Relaxed surfaces of HfNbC2 (R-3m)

Miller indices refer to the conventional cell with roughly a = 3.2 Å, c = 15.8 Å. A slab's termination, or an adsorbate's site, needn't be the most stable one. Unless it was free, the lattice is the bulk crystal's, which may come from another functional.

A (10-14) slab with O added as an adsorbate (C16Hf8Nb8O), relaxed in RPBE with the first 16 atoms held:
33
Lattice="6.4766 0 0 0 6.4908 0 0 0 21.9245" pbc="T T F"
C 0 3.325 6.24
C 3.238 3.325 6.24
Hf 1.619 1.645 6.335
Hf 4.857 1.645 6.335
C 0 6.473 6.259
C 3.238 6.473 6.259
Nb 1.619 4.904 6.437
Nb 4.857 4.904 6.437
C 1.619 1.615 8.538
C 4.857 1.615 8.538
C 1.619 4.91 8.508
C 4.857 4.91 8.508
Nb 0 0.049 8.615
Nb 3.238 0.049 8.615
Hf 0 3.236 8.603
Hf 3.238 3.236 8.603
Nb 1.619 1.587 10.818
Nb 4.857 1.599 10.796
Hf 1.619 4.91 10.844
Hf 4.857 4.909 10.817
C 3.243 0.025 10.885
C 6.472 0.025 10.885
C 0.003 3.23 10.899
C 3.235 3.23 10.899
Nb 3.272 3.171 12.956
Nb 6.443 3.171 12.956
C 1.619 1.697 13.093
Hf 3.24 6.482 13.131
Hf 6.475 6.482 13.131
C 4.857 1.626 13.173
C 4.857 4.784 13.201
C 1.619 4.748 13.273
O 1.618 5.639 14.397

A (10-14) slab with O added as an adsorbate (C16Hf8Nb8O), relaxed in RPBE with the first 16 atoms held:
33
Lattice="6.4766 0 0 0 6.4908 0 0 0 21.9245" pbc="T T F"
C 0 3.325 6.24
C 3.238 3.325 6.24
Hf 1.619 1.645 6.335
Hf 4.857 1.645 6.335
C 0 6.473 6.259
C 3.238 6.473 6.259
Nb 1.619 4.904 6.437
Nb 4.857 4.904 6.437
C 1.619 1.615 8.538
C 4.857 1.615 8.538
C 1.619 4.91 8.508
C 4.857 4.91 8.508
Nb 0 0.049 8.615
Nb 3.238 0.049 8.615
Hf 0 3.236 8.603
Hf 3.238 3.236 8.603
Nb 1.601 1.599 10.805
Nb 4.864 1.595 10.79
Hf 1.607 4.888 10.843
Hf 4.87 4.891 10.823
C 0.006 0.03 10.887
C 3.235 0.021 10.872
C 0.003 3.214 10.911
C 3.237 3.224 10.898
Nb 3.307 3.201 12.956
Nb 6.459 3.206 13.027
Hf 0.022 0.002 13.128
Hf 3.294 0.03 13.051
C 4.819 4.785 13.125
C 1.648 1.65 13.192
C 4.904 1.655 13.175
C 1.692 4.807 13.257
O 0.817 4.782 14.367
